Relaxed point defects in BaTi6O13 (P-1)

Each is one defect in a periodic cell, named by the atoms that it adds and removes. Nearby atoms may have rearranged, and its site needn't be the most stable one. Unless it was free, the lattice is the bulk crystal's, which may come from another functional.

Te in place of one Ti atom (Ba6O78TeTi35, charge +1, atomic moments summing to 0.9 μB), loosely relaxed in HSE06:
120
Lattice="-4.8654 1.9494 9.3232 -6.4695 4.5915 -9.3516 -11.1086 -6.6417 0" pbc="T T T"
Ba -15.807 -1.556 -8.101
O -13.558 0.183 -8.03
Ti -8.527 2.624 -7.021
Ti -13.104 1.837 -6.743
O -7.735 4.298 -5.981
O -11.998 0.515 -5.933
O -14.741 1.427 -5.861
O -7.263 1.461 -5.852
O -5.107 3.433 -5.823
O -14.121 -1.333 -5.725
O -9.921 2.399 -5.702
O -16.839 -0.429 -5.602
O -9.353 -0.402 -5.599
Ti -14.488 -2.848 -4.674
Ti -17.505 -2.12 -4.728
Ti -7.529 0.002 -4.653
Ti -10.564 0.77 -4.693
Ti -10.93 3.725 -4.71
Ti -15.02 -0.021 -4.637
O -15.705 -1.694 -3.763
O -11.531 2.097 -3.681
O -4.032 2.147 -3.66
O -18.411 -0.777 -3.624
O -10.948 -0.753 -3.642
O -16.327 1.094 -3.54
O -8.856 1.087 -3.523
O -6.695 3.078 -3.505
O -13.061 -2.605 -3.432
O -13.7 0.225 -3.372
O -6.215 0.258 -3.374
O -9.454 3.91 -3.449
Ti -11.99 -3.954 -2.606
Ti -8.299 2.579 -2.603
Te -20.16 -1.081 -2.288
Ti -12.915 1.892 -2.341
Ti -5.41 1.935 -2.334
Ti -12.722 -1.074 -2.178
Ti -5.252 -1.035 -2.179
O -19.587 0.533 -1.371
O -12.093 0.511 -1.401
O -4.604 0.541 -1.398
O -10.772 -4.742 -1.319
O -11.503 -2.251 -1.315
O -14.628 1.81 -1.338
O -7.137 1.822 -1.314
O -7.813 4.351 -1.336
O -15.971 -3.371 -1.199
O -8.494 -3.283 -1.183
Ba -16.668 -0.522 -1.217
Ba -9.274 -0.531 -1.218
O -12.34 3.236 -1.211
O -13.226 -4.136 -1.095
O -17.084 2.444 -1.115
O -9.582 2.5 -1.092
O -14.071 -1.422 -1.037
O -6.589 -1.374 -1.025
O -10.467 5.222 -1.038
Ti -14.497 -3.125 -0.183
Ti -6.982 -3.08 -0.171
Ti -10.877 3.481 -0.192
Ti -15.419 2.988 0.15
Ti -11.58 -3.583 0.177
Ti -7.975 2.995 0.207
O -11.997 -5.29 1.025
O -15.846 1.282 0.999
O -8.376 1.308 1.03
O -12.854 -2.58 1.081
O -5.371 -2.546 1.077
O -9.216 4.032 1.082
O -10.101 -3.341 1.187
Ba -13.181 0.401 1.204
Ba -5.702 0.429 1.195
O -13.952 3.235 1.163
O -6.475 3.254 1.178
O -14.573 -4.455 1.31
O -15.306 -1.947 1.297
O -7.823 -1.907 1.319
O -10.947 2.158 1.301
O -11.672 4.66 1.289
O -17.828 -0.645 1.357
O -10.354 -0.615 1.38
O -2.868 -0.58 1.389
Ti -17.19 0.93 2.139
Ti -9.734 0.958 2.173
Ti -2.232 1.004 2.164
Ti -17.018 -2.038 2.294
Ti -9.516 -2.005 2.308
Ti -14.113 -2.769 2.594
Ti -10.493 3.836 2.587
O -16.236 -0.364 3.339
O -13.011 -4.106 3.42
O -8.759 -0.329 3.362
O -9.391 2.503 3.409
O -15.762 -3.195 3.47
O -13.599 -1.231 3.504
O -6.117 -1.194 3.509
O -18.42 -2.251 3.63
O -10.932 -2.226 3.647
O -11.503 0.641 3.604
O -4.025 0.678 3.621
O -6.735 1.594 3.732
Ti -11.553 -3.812 4.608
Ti -14.914 -0.102 4.598
Ti -7.446 -0.08 4.637
Ti -4.981 1.982 4.633
Ti -7.961 2.774 4.638
Ti -11.898 -0.877 4.68
O -13.089 0.28 5.571
O -5.609 0.318 5.581
O -12.531 -2.51 5.675
O -8.327 1.235 5.692
O -17.361 -3.531 5.797
O -15.187 -1.547 5.84
O -7.707 -1.531 5.834
O -10.449 -0.622 5.899
O -14.752 -4.334 5.952
Ti -9.348 -1.952 6.716
Ti -13.952 -2.596 6.994
O -8.886 -0.276 8.004
Ba -6.66 1.472 8.104

Te in place of one Ti atom (Ba6O78TeTi35), loosely relaxed in HSE06:
120
Lattice="-4.8654 1.9494 9.3232 -6.4695 4.5915 -9.3516 -11.1086 -6.6417 0" pbc="T T T"
Ba -15.819 -1.548 -8.085
O -13.566 0.177 -8.049
Ti -8.533 2.611 -7.023
Ti -13.088 1.848 -6.76
O -12.009 0.503 -5.951
O -7.736 4.298 -5.981
O -14.729 1.429 -5.876
O -7.275 1.457 -5.84
O -9.954 2.363 -5.754
O -5.1 3.429 -5.829
O -14.111 -1.343 -5.739
O -16.809 -0.422 -5.652
O -9.358 -0.409 -5.612
Ti -14.486 -2.864 -4.673
Ti -17.502 -2.11 -4.715
Ti -15.002 -0.026 -4.664
Ti -10.573 0.767 -4.707
Ti -10.894 3.731 -4.719
Ti -7.535 -0.013 -4.649
O -15.696 -1.689 -3.778
O -18.3 -0.76 -3.661
O -10.965 -0.751 -3.655
O -11.563 2.075 -3.708
O -4.045 2.152 -3.667
O -16.306 1.105 -3.566
O -8.859 1.048 -3.521
O -6.691 3.081 -3.494
O -9.46 3.714 -3.536
O -13.07 -2.605 -3.43
O -13.7 0.223 -3.381
O -6.213 0.253 -3.378
Ti -11.986 -3.954 -2.604
Ti -8.318 2.569 -2.623
Ti -12.912 1.893 -2.358
Ti -5.43 1.933 -2.321
Te -20.219 -1.084 -2.212
Ti -12.724 -1.073 -2.183
Ti -5.253 -1.036 -2.182
O -12.097 0.513 -1.404
O -4.597 0.538 -1.399
O -10.788 -4.723 -1.309
O -11.515 -2.237 -1.307
O -19.626 0.561 -1.343
O -14.631 1.808 -1.349
O -7.124 1.8 -1.301
O -7.827 4.342 -1.293
O -15.974 -3.366 -1.198
O -8.499 -3.26 -1.199
Ba -16.677 -0.522 -1.241
Ba -9.273 -0.541 -1.223
O -12.335 3.234 -1.223
O -13.235 -4.129 -1.095
O -17.087 2.442 -1.132
O -9.589 2.497 -1.088
O -14.08 -1.415 -1.045
O -6.586 -1.373 -1.029
O -10.502 5.236 -0.919
Ti -14.5 -3.116 -0.183
Ti -7.003 -3.089 -0.189
Ti -10.892 3.456 -0.167
Ti -15.425 2.977 0.138
Ti -11.584 -3.586 0.177
Ti -7.974 3 0.193
O -12.006 -5.287 1.029
O -15.851 1.274 0.985
O -8.383 1.296 1.028
O -12.862 -2.573 1.077
O -5.369 -2.549 1.069
O -13.952 3.229 1.142
O -9.223 4 1.102
O -10.104 -3.34 1.182
Ba -13.19 0.387 1.202
Ba -5.709 0.443 1.193
O -6.476 3.245 1.177
O -14.576 -4.453 1.31
O -15.309 -1.94 1.286
O -7.821 -1.906 1.305
O -17.837 -0.65 1.338
O -10.968 2.139 1.301
O -11.684 4.641 1.314
O -10.354 -0.62 1.374
O -2.871 -0.582 1.388
Ti -17.205 0.924 2.123
Ti -9.732 0.953 2.17
Ti -2.24 0.996 2.176
Ti -17.021 -2.043 2.285
Ti -9.512 -2.004 2.305
Ti -14.121 -2.778 2.593
Ti -10.497 3.835 2.605
O -16.244 -0.363 3.324
O -13.004 -4.1 3.416
O -15.78 -3.18 3.443
O -8.755 -0.331 3.358
O -9.407 2.489 3.416
O -13.604 -1.24 3.502
O -6.121 -1.185 3.492
O -18.426 -2.252 3.62
O -10.919 -2.212 3.636
O -11.51 0.631 3.598
O -4 0.692 3.629
O -6.751 1.596 3.732
Ti -11.523 -3.837 4.597
Ti -14.923 -0.1 4.59
Ti -7.427 -0.071 4.62
Ti -7.969 2.765 4.643
Ti -11.899 -0.89 4.671
Ti -4.96 2.017 4.666
O -13.092 0.276 5.563
O -5.578 0.332 5.584
O -12.516 -2.512 5.673
O -8.327 1.229 5.694
O -17.403 -3.518 5.8
O -7.702 -1.52 5.829
O -14.826 -4.12 5.893
O -15.204 -1.488 5.855
O -10.45 -0.619 5.894
Ti -9.343 -1.947 6.703
Ti -13.948 -2.612 6.964
O -8.885 -0.278 7.998
Ba -6.679 1.472 8.112

Zr in place of one Ba atom (Ba5O78Ti36Zr, charge +2), loosely relaxed in r2SCAN:
120
Lattice="-4.8654 1.9494 9.3232 -6.4695 4.5915 -9.3516 -11.1086 -6.6417 0" pbc="T T T"
O -13.78 0.066 -8.077
Zr -15.658 -0.478 -7.335
Ti -8.524 2.606 -7.053
Ti -13.089 1.86 -6.776
O -14.858 1.202 -6.019
O -7.773 4.271 -5.962
O -16.219 -3.111 -5.873
O -14.252 -1.318 -5.871
O -12.068 0.476 -5.931
O -7.248 1.499 -5.882
O -16.815 -0.423 -5.681
O -9.961 2.392 -5.743
O -9.362 -0.393 -5.628
Ti -14.502 -2.909 -4.68
Ti -17.548 -2.138 -4.689
Ti -7.546 0.07 -4.695
Ti -10.589 0.754 -4.731
Ti -10.849 3.725 -4.689
Ti -15.042 -0.012 -4.454
O -15.702 -1.659 -3.744
O -11.504 2.112 -3.67
O -4.046 2.188 -3.708
O -18.387 -0.777 -3.641
O -10.952 -0.765 -3.63
O -8.854 1.122 -3.573
O -13.068 -2.593 -3.456
O -16.328 1.079 -3.54
O -6.683 3.075 -3.523
O -9.411 4.012 -3.478
O -13.627 0.231 -3.373
O -6.202 0.265 -3.395
Ti -11.973 -3.966 -2.649
Ti -8.373 2.663 -2.625
Ti -12.892 1.909 -2.333
Ti -5.446 1.93 -2.336
Ti -20.181 -1.091 -2.175
Ti -12.637 -1.074 -2.182
Ti -5.212 -1.008 -2.229
O -19.55 0.489 -1.399
O -12.051 0.522 -1.384
O -4.568 0.548 -1.412
O -7.856 4.32 -1.353
O -10.779 -4.796 -1.347
O -11.438 -2.269 -1.317
O -14.637 1.767 -1.323
O -7.131 1.812 -1.336
O -15.957 -3.36 -1.214
O -8.538 -3.275 -1.219
Ba -16.775 -0.533 -1.194
Ba -9.238 -0.463 -1.232
O -12.397 3.273 -1.22
O -13.163 -4.158 -1.058
O -6.583 -1.366 -1.052
O -17.121 2.426 -1.129
O -9.602 2.442 -1.144
O -10.47 5.144 -1.122
O -14.022 -1.425 -1.044
Ti -14.48 -3.1 -0.205
Ti -7.038 -3.026 -0.249
Ti -10.875 3.506 -0.244
Ti -11.551 -3.596 0.142
Ti -15.44 2.91 0.143
Ti -7.935 2.991 0.145
O -15.925 1.246 1.004
O -8.384 1.303 1.004
O -9.226 4 1.038
O -11.732 -5.317 1.143
O -12.766 -2.594 1.09
O -5.426 -2.625 1.098
O -9.978 -3.41 1.197
Ba -13.199 0.381 1.184
Ba -5.655 0.442 1.206
O -10.989 2.144 1.243
O -13.981 3.191 1.164
O -6.436 3.193 1.162
O -11.708 4.652 1.235
O -14.484 -4.458 1.301
O -15.271 -1.954 1.279
O -7.83 -1.899 1.308
O -17.833 -0.717 1.342
O -10.4 -0.61 1.343
O -2.829 -0.557 1.341
Ti -9.789 1.046 2.131
Ti -17.234 0.828 2.188
Ti -2.124 0.989 2.156
Ti -16.994 -2.091 2.278
Ti -9.525 -1.829 2.374
Ti -10.45 3.96 2.506
Ti -14.09 -2.805 2.588
O -16.267 -0.378 3.341
O -8.782 -0.362 3.347
O -13.004 -4.135 3.44
O -9.412 2.536 3.378
O -15.741 -3.208 3.466
O -13.59 -1.233 3.497
O -6.144 -1.222 3.508
O -18.424 -2.253 3.612
O -10.937 -2.234 3.629
O -11.497 0.664 3.569
O -4.039 0.667 3.601
O -6.758 1.582 3.703
Ti -11.901 -0.837 4.638
Ti -14.884 -0.131 4.629
Ti -7.962 2.741 4.59
Ti -11.62 -3.79 4.696
Ti -7.392 -0.08 4.659
Ti -4.915 1.976 4.686
O -13.104 0.292 5.558
O -5.644 0.309 5.574
O -12.521 -2.506 5.676
O -8.351 1.218 5.691
O -17.363 -3.549 5.777
O -15.195 -1.586 5.802
O -7.715 -1.578 5.805
O -10.442 -0.617 5.872
O -14.693 -4.406 5.954
Ti -9.356 -1.914 6.745
Ti -13.949 -2.751 7.044
O -8.896 -0.315 7.99
Ba -6.586 1.484 8.113

Zr in place of one Ba atom (Ba5O78Ti36Zr), loosely relaxed in r2SCAN:
120
Lattice="-4.8654 1.9494 9.3232 -6.4695 4.5915 -9.3516 -11.1086 -6.6417 0" pbc="T T T"
O -13.737 0.043 -8.137
Ti -8.532 2.608 -7.046
Ti -13.105 1.923 -6.75
O -14.207 -1.348 -5.97
O -7.789 4.28 -5.973
O -16.208 -3.136 -5.903
O -12.058 0.524 -5.902
O -7.259 1.492 -5.864
O -9.949 2.4 -5.699
O -16.879 -0.41 -5.622
O -9.351 -0.39 -5.615
Ti -14.521 -2.87 -4.694
Ti -17.516 -2.082 -4.74
Ti -15.045 -0.023 -4.684
Ti -7.513 0.044 -4.668
Ti -10.525 0.796 -4.7
Ti -10.883 3.745 -4.645
O -15.725 -1.674 -3.784
O -11.523 2.132 -3.665
O -4.024 2.194 -3.668
O -18.42 -0.767 -3.579
O -10.937 -0.748 -3.608
O -16.329 1.092 -3.569
O -13.05 -2.573 -3.493
O -8.852 1.128 -3.537
O -6.68 3.098 -3.514
O -13.69 0.217 -3.419
O -6.182 0.294 -3.382
O -9.419 4.024 -3.439
Ti -12.019 -3.92 -2.592
Ti -8.333 2.683 -2.622
Ti -12.942 1.891 -2.363
Ti -5.435 1.962 -2.343
Ti -12.692 -1.068 -2.201
Ti -5.154 -0.991 -2.22
Ti -20.207 -1.108 -2.144
O -12.079 0.516 -1.4
O -4.575 0.575 -1.381
O -10.825 -4.793 -1.304
O -11.514 -2.283 -1.328
Ba -16.662 -0.56 -1.286
O -14.658 1.752 -1.338
O -7.132 1.841 -1.303
O -7.854 4.353 -1.326
O -15.988 -3.321 -1.205
O -8.547 -3.287 -1.189
Ba -9.291 -0.461 -1.21
O -12.414 3.233 -1.207
O -13.264 -4.156 -1.118
O -6.587 -1.339 -1.076
O -17.117 2.434 -1.148
O -9.603 2.461 -1.113
O -10.509 5.123 -1.128
O -14.065 -1.41 -1.046
O -19.699 0.443 -0.982
Ti -7.011 -2.977 -0.259
Ti -14.492 -3.113 -0.186
Ti -10.91 3.468 -0.227
Ti -15.446 2.909 0.135
Ti -11.538 -3.702 0.209
Ti -7.952 2.997 0.169
O -12.045 -5.32 1.049
O -15.89 1.234 1.012
O -8.38 1.324 1.039
O -9.218 4.149 1.036
O -12.835 -2.59 1.082
O -5.43 -2.627 1.074
Zr -19.692 0.372 1.132
O -10.066 -3.415 1.213
Ba -13.183 0.38 1.196
Ba -5.708 0.472 1.206
O -13.99 3.185 1.179
O -6.462 3.268 1.16
O -11.741 4.664 1.24
O -14.604 -4.424 1.319
O -15.309 -1.879 1.288
O -7.833 -1.9 1.275
O -17.997 -0.638 1.276
O -10.948 2.177 1.284
O -10.376 -0.617 1.365
O -2.94 -0.588 1.385
Ti -9.757 0.966 2.191
Ti -2.288 0.969 2.22
Ti -16.931 -2.084 2.333
Ti -9.549 -2.02 2.316
Ti -17.121 0.911 2.311
Ti -10.474 3.91 2.512
Ti -14.055 -2.777 2.576
O -16.215 -0.369 3.35
O -8.768 -0.326 3.358
O -9.394 2.551 3.389
O -13.049 -4.109 3.461
O -15.771 -3.195 3.459
O -8.272 -3.142 3.462
O -13.587 -1.23 3.529
O -6.111 -1.158 3.504
O -18.401 -2.242 3.602
O -10.958 -2.21 3.636
O -11.494 0.659 3.594
O -4.011 0.699 3.628
O -6.722 1.596 3.734
Ti -7.444 -0.046 4.646
Ti -7.939 2.803 4.591
Ti -11.575 -3.855 4.682
Ti -11.89 -0.892 4.677
Ti -14.84 -0.097 4.699
Ti -4.915 1.999 4.718
O -13.105 0.31 5.589
O -5.61 0.347 5.609
O -8.351 1.256 5.712
O -17.336 -3.521 5.79
O -12.527 -2.497 5.752
O -7.705 -1.529 5.837
O -15.161 -1.587 5.871
O -10.437 -0.594 5.878
O -14.648 -4.378 6.037
Ti -9.373 -1.944 6.713
Ti -13.986 -2.687 7.024
O -8.882 -0.288 8.012
Ba -6.612 1.504 8.16

Zr in place of one Ba atom (Ba5O78Ti36Zr, charge +1, atomic moments summing to 0.9 μB), loosely relaxed in r2SCAN:
120
Lattice="-4.8654 1.9494 9.3232 -6.4695 4.5915 -9.3516 -11.1086 -6.6417 0" pbc="T T T"
O -13.752 0.089 -8.084
Zr -15.6 -0.462 -7.321
Ti -8.528 2.61 -7.051
Ti -13.096 1.862 -6.777
O -14.854 1.219 -6.03
O -7.779 4.272 -5.967
O -16.217 -3.117 -5.878
O -14.237 -1.31 -5.897
O -12.062 0.483 -5.928
O -7.25 1.496 -5.883
O -16.814 -0.428 -5.696
O -9.958 2.39 -5.737
O -9.359 -0.392 -5.628
Ti -14.51 -2.882 -4.686
Ti -17.541 -2.139 -4.692
Ti -7.541 0.066 -4.69
Ti -10.587 0.758 -4.731
Ti -10.859 3.726 -4.685
Ti -15.027 -0.057 -4.452
O -15.761 -1.66 -3.726
O -11.496 2.114 -3.667
O -4.043 2.179 -3.672
O -18.401 -0.773 -3.646
O -10.938 -0.763 -3.624
O -8.85 1.119 -3.569
O -16.328 1.085 -3.539
O -6.69 3.065 -3.527
O -9.412 4.011 -3.479
O -13.056 -2.581 -3.441
O -13.606 0.235 -3.361
O -6.196 0.265 -3.395
Ti -11.981 -3.951 -2.646
Ti -8.368 2.662 -2.627
Ti -12.895 1.9 -2.334
Ti -5.438 1.931 -2.339
Ti -20.182 -1.087 -2.183
Ti -12.637 -1.074 -2.174
Ti -5.187 -1.009 -2.233
O -19.548 0.492 -1.402
O -12.04 0.524 -1.373
O -4.572 0.549 -1.398
O -7.856 4.323 -1.353
O -10.777 -4.795 -1.339
O -11.44 -2.273 -1.308
O -14.631 1.768 -1.319
O -7.138 1.812 -1.333
O -15.967 -3.354 -1.207
O -8.533 -3.273 -1.223
Ba -16.773 -0.528 -1.211
Ba -9.244 -0.462 -1.231
O -12.396 3.275 -1.22
O -13.177 -4.154 -1.065
O -6.58 -1.36 -1.069
O -17.115 2.432 -1.131
O -9.606 2.446 -1.142
O -10.47 5.15 -1.125
O -14.028 -1.415 -1.036
Ti -7.026 -3.011 -0.257
Ti -14.487 -3.093 -0.203
Ti -10.877 3.511 -0.247
Ti -15.441 2.915 0.14
Ti -7.938 2.995 0.141
Ti -11.565 -3.624 0.153
O -15.917 1.254 1.005
O -8.387 1.304 1.005
O -9.228 4.004 1.036
O -11.817 -5.316 1.114
O -12.775 -2.594 1.091
O -5.423 -2.609 1.091
O -9.988 -3.424 1.201
Ba -13.203 0.386 1.179
Ba -5.676 0.442 1.206
O -10.991 2.151 1.249
O -13.979 3.192 1.166
O -6.438 3.193 1.156
O -11.714 4.659 1.233
O -14.513 -4.456 1.3
O -15.27 -1.945 1.281
O -7.836 -1.887 1.29
O -17.826 -0.709 1.336
O -10.399 -0.604 1.34
O -2.861 -0.568 1.347
Ti -9.788 1.047 2.136
Ti -17.221 0.826 2.198
Ti -2.179 0.984 2.173
Ti -17.004 -2.092 2.282
Ti -9.517 -1.832 2.366
Ti -10.457 3.956 2.504
Ti -14.089 -2.793 2.585
O -16.255 -0.375 3.341
O -8.783 -0.358 3.346
O -13.005 -4.127 3.435
O -9.41 2.542 3.378
O -15.736 -3.207 3.466
O -13.585 -1.227 3.496
O -6.141 -1.221 3.508
O -18.389 -2.27 3.614
O -10.937 -2.23 3.622
O -11.496 0.664 3.568
O -4.031 0.671 3.597
O -6.748 1.577 3.714
Ti -11.889 -0.846 4.64
Ti -14.875 -0.126 4.637
Ti -7.963 2.786 4.596
Ti -11.609 -3.797 4.692
Ti -7.396 -0.057 4.664
Ti -4.924 1.983 4.683
O -13.1 0.294 5.557
O -5.634 0.308 5.581
O -12.519 -2.505 5.67
O -8.35 1.223 5.698
O -17.354 -3.548 5.788
O -15.19 -1.584 5.806
O -7.701 -1.578 5.806
O -10.44 -0.617 5.868
O -14.694 -4.404 5.954
Ti -9.349 -1.927 6.731
Ti -13.954 -2.746 7.043
O -8.886 -0.309 7.989
Ba -6.585 1.497 8.125

Zr in place of one Ba atom (Ba5O78Ti36Zr, charge +2), loosely relaxed in HSE06:
120
Lattice="-4.8654 1.9494 9.3232 -6.4695 4.5915 -9.3516 -11.1086 -6.6417 0" pbc="T T T"
O -13.771 0.053 -8.07
Zr -15.632 -0.447 -7.316
Ti -8.523 2.603 -7.046
Ti -13.088 1.866 -6.771
O -14.85 1.2 -6.015
O -7.755 4.277 -5.963
O -16.22 -3.131 -5.87
O -14.262 -1.314 -5.855
O -12.055 0.486 -5.944
O -7.242 1.485 -5.88
O -16.808 -0.416 -5.683
O -9.951 2.399 -5.73
O -9.361 -0.383 -5.615
Ti -14.499 -2.906 -4.685
Ti -17.549 -2.139 -4.697
Ti -7.544 0.068 -4.689
Ti -10.591 0.752 -4.728
Ti -10.848 3.725 -4.685
Ti -15.043 -0.013 -4.448
O -15.701 -1.66 -3.758
O -18.37 -0.77 -3.672
O -11.517 2.102 -3.676
O -4.051 2.187 -3.718
O -10.945 -0.761 -3.646
O -8.853 1.13 -3.564
O -16.323 1.088 -3.542
O -6.689 3.09 -3.524
O -9.427 4.004 -3.467
O -13.08 -2.598 -3.445
O -13.645 0.224 -3.371
O -6.218 0.261 -3.392
Ti -11.969 -3.966 -2.656
Ti -8.369 2.665 -2.633
Ti -12.894 1.908 -2.335
Ti -5.445 1.933 -2.341
Ti -20.221 -1.103 -2.164
Ti -12.67 -1.088 -2.161
Ti -5.25 -1.016 -2.212
O -10.777 -4.768 -1.362
O -19.582 0.482 -1.429
O -12.086 0.513 -1.396
O -4.603 0.543 -1.425
O -7.128 1.844 -1.35
O -7.874 4.334 -1.356
O -11.453 -2.256 -1.316
Ba -9.246 -0.467 -1.253
O -14.644 1.802 -1.335
O -15.929 -3.393 -1.208
O -8.519 -3.302 -1.221
Ba -16.791 -0.537 -1.207
O -12.373 3.239 -1.216
O -13.152 -4.156 -1.051
O -17.117 2.438 -1.126
O -9.593 2.448 -1.138
O -10.486 5.128 -1.116
O -14.032 -1.436 -1.033
O -6.601 -1.373 -1.047
Ti -14.466 -3.12 -0.198
Ti -7.036 -3.038 -0.246
Ti -10.866 3.486 -0.236
Ti -11.553 -3.592 0.141
Ti -15.449 2.926 0.137
Ti -7.94 3.006 0.139
O -15.915 1.256 0.997
O -8.372 1.311 0.997
O -9.233 3.982 1.034
O -11.729 -5.309 1.133
O -12.763 -2.607 1.084
O -5.438 -2.632 1.092
O -9.99 -3.403 1.216
Ba -13.193 0.391 1.196
Ba -5.646 0.464 1.222
O -10.969 2.122 1.249
O -14.006 3.22 1.16
O -6.456 3.225 1.161
O -14.466 -4.473 1.306
O -15.264 -1.989 1.29
O -7.83 -1.922 1.32
O -11.706 4.612 1.251
O -17.788 -0.711 1.352
O -10.37 -0.606 1.352
O -2.793 -0.557 1.357
Ti -2.091 0.994 2.144
Ti -9.75 1.053 2.12
Ti -17.205 0.84 2.175
Ti -16.99 -2.088 2.286
Ti -9.525 -1.821 2.379
Ti -10.45 3.95 2.516
Ti -14.094 -2.81 2.597
O -16.246 -0.363 3.332
O -8.767 -0.36 3.345
O -12.986 -4.13 3.426
O -9.394 2.536 3.37
O -15.734 -3.222 3.466
O -13.593 -1.24 3.49
O -6.15 -1.226 3.503
O -18.412 -2.241 3.623
O -10.928 -2.216 3.636
O -11.509 0.663 3.586
O -4.051 0.657 3.619
O -6.763 1.586 3.716
Ti -11.904 -0.831 4.636
Ti -14.888 -0.124 4.627
Ti -7.961 2.742 4.594
Ti -11.622 -3.785 4.693
Ti -7.401 -0.072 4.659
Ti -4.916 1.967 4.686
O -13.109 0.286 5.546
O -5.649 0.299 5.562
O -12.528 -2.516 5.659
O -8.349 1.225 5.674
O -17.362 -3.543 5.784
O -15.206 -1.574 5.797
O -7.722 -1.564 5.808
O -14.715 -4.418 5.95
O -10.459 -0.616 5.883
Ti -9.353 -1.907 6.733
Ti -13.953 -2.753 7.034
O -8.915 -0.301 7.984
Ba -6.594 1.468 8.105

Zr in place of one Ba atom (Ba5O78Ti36Zr, charge +1, atomic moments summing to 0.9 μB), relaxed in HSE06:
120
Lattice="-4.8654 1.9494 9.3232 -6.4695 4.5915 -9.3516 -11.1086 -6.6417 0" pbc="T T T"
O -13.751 0.075 -8.098
Zr -15.598 -0.401 -7.329
Ti -8.526 2.611 -7.046
Ti -13.093 1.877 -6.776
O -14.855 1.229 -6.036
O -7.765 4.278 -5.973
O -16.231 -3.138 -5.861
O -14.262 -1.264 -5.898
O -12.053 0.495 -5.948
O -7.245 1.484 -5.878
O -16.809 -0.414 -5.702
O -9.948 2.398 -5.726
O -9.359 -0.384 -5.618
Ti -14.512 -2.873 -4.692
Ti -17.548 -2.138 -4.691
Ti -7.538 0.067 -4.682
Ti -10.59 0.755 -4.738
Ti -10.851 3.726 -4.679
Ti -15.018 -0.084 -4.46
O -15.78 -1.627 -3.736
O -18.39 -0.762 -3.681
O -11.514 2.099 -3.677
O -4.046 2.12 -3.655
O -10.935 -0.756 -3.646
O -16.32 1.094 -3.561
O -8.852 1.128 -3.562
O -6.692 3.084 -3.524
O -9.427 4.003 -3.462
O -13.049 -2.602 -3.408
O -13.638 0.218 -3.359
O -6.217 0.256 -3.386
Ti -11.973 -3.959 -2.656
Ti -8.361 2.656 -2.628
Ti -12.89 1.894 -2.338
Ti -5.423 1.922 -2.342
Ti -20.227 -1.101 -2.166
Ti -5.22 -1.023 -2.215
Ti -12.671 -1.101 -2.149
O -19.576 0.482 -1.427
O -12.077 0.514 -1.389
O -4.607 0.534 -1.4
O -7.872 4.34 -1.354
O -10.765 -4.765 -1.347
O -11.446 -2.252 -1.302
O -14.642 1.796 -1.34
O -7.143 1.843 -1.343
O -15.936 -3.387 -1.204
O -8.507 -3.301 -1.226
Ba -16.793 -0.528 -1.214
Ba -9.245 -0.471 -1.244
O -12.374 3.238 -1.216
O -6.592 -1.37 -1.06
O -17.106 2.444 -1.135
O -9.598 2.454 -1.135
O -10.488 5.137 -1.112
O -13.157 -4.148 -1.049
O -14.041 -1.428 -1.025
Ti -7.018 -3.028 -0.257
Ti -14.481 -3.117 -0.187
Ti -10.873 3.486 -0.236
Ti -11.573 -3.602 0.147
Ti -15.445 2.935 0.127
Ti -7.938 3.014 0.135
O -15.912 1.259 0.993
O -8.374 1.316 1.002
O -9.236 3.989 1.035
O -11.792 -5.302 1.109
O -12.775 -2.603 1.087
O -5.429 -2.62 1.083
O -6.452 3.224 1.146
O -10.002 -3.384 1.201
Ba -13.196 0.395 1.197
Ba -5.668 0.462 1.224
O -10.977 2.128 1.25
O -14.005 3.22 1.16
O -11.713 4.621 1.25
O -14.492 -4.473 1.304
O -15.256 -1.981 1.294
O -7.827 -1.9 1.304
O -10.373 -0.592 1.346
O -17.795 -0.704 1.352
O -2.818 -0.562 1.357
Ti -9.751 1.06 2.122
Ti -17.199 0.839 2.173
Ti -2.128 0.994 2.155
Ti -17.007 -2.093 2.298
Ti -9.52 -1.808 2.376
Ti -10.455 3.955 2.517
Ti -14.095 -2.796 2.599
O -16.25 -0.358 3.337
O -8.773 -0.348 3.344
O -12.985 -4.124 3.417
O -9.399 2.543 3.368
O -15.726 -3.226 3.469
O -13.592 -1.231 3.492
O -6.144 -1.228 3.5
O -18.351 -2.313 3.614
O -10.933 -2.203 3.624
O -11.51 0.663 3.589
O -4.046 0.657 3.619
O -6.749 1.569 3.732
Ti -11.896 -0.837 4.642
Ti -14.884 -0.122 4.638
Ti -7.963 2.805 4.589
Ti -11.611 -3.788 4.686
Ti -7.405 -0.035 4.669
Ti -4.923 1.971 4.686
O -13.109 0.287 5.549
O -5.639 0.293 5.575
O -12.524 -2.519 5.656
O -8.343 1.221 5.687
O -17.349 -3.553 5.799
O -15.197 -1.576 5.8
O -7.714 -1.563 5.808
O -10.453 -0.622 5.881
O -14.716 -4.419 5.955
Ti -9.34 -1.934 6.707
Ti -13.955 -2.75 7.04
O -8.899 -0.293 7.993
Ba -6.592 1.48 8.114
